Relaxed surfaces of BiHf4N2 (R-3m)

Miller indices refer to the conventional cell with roughly a = 3.3 Å, c = 36.4 Å. A slab's termination, or an adsorbate's site, needn't be the most stable one. Unless it was free, the lattice is the bulk crystal's, which may come from another functional.

A (0001) slab (2 Bi, 8 Hf and 4 N atoms, net moment 1.6 μB), relaxed in r2SCAN+rVV10:
14
Lattice="3.2593 0 0 0 5.6453 0 0 0 27.705" pbc="T T F"
Bi 0 5.607 7.715
Hf 0 1.9 10.084
Hf 1.63 4.664 10.093
N 1.63 0.921 11.259
N 0 3.778 11.318
Hf 1.63 2.819 12.569
Hf 0 5.643 12.563
Hf 0 1.884 15.142
Hf 1.63 4.708 15.136
N 1.63 0.961 16.446
N 0 3.749 16.387
Hf 1.63 2.863 17.612
Hf 0 5.628 17.621
Bi 0 1.92 19.99

A (0001) slab (1 Bi, 4 Hf and 2 N atoms, net moment 0.8 μB), relaxed in r2SCAN+rVV10 with the first 2 atoms held:
7
Lattice="3.2593 0 0 -1.6297 2.8227 0 0 0 25.1262" pbc="T T F"
N 1.63 0.941 11.316
Hf 0 0 12.554
Bi 0 0 7.617
Hf 0 1.882 10.092
Hf 0 1.882 15.147
N 1.63 0.941 16.4
Hf 0 0 17.63
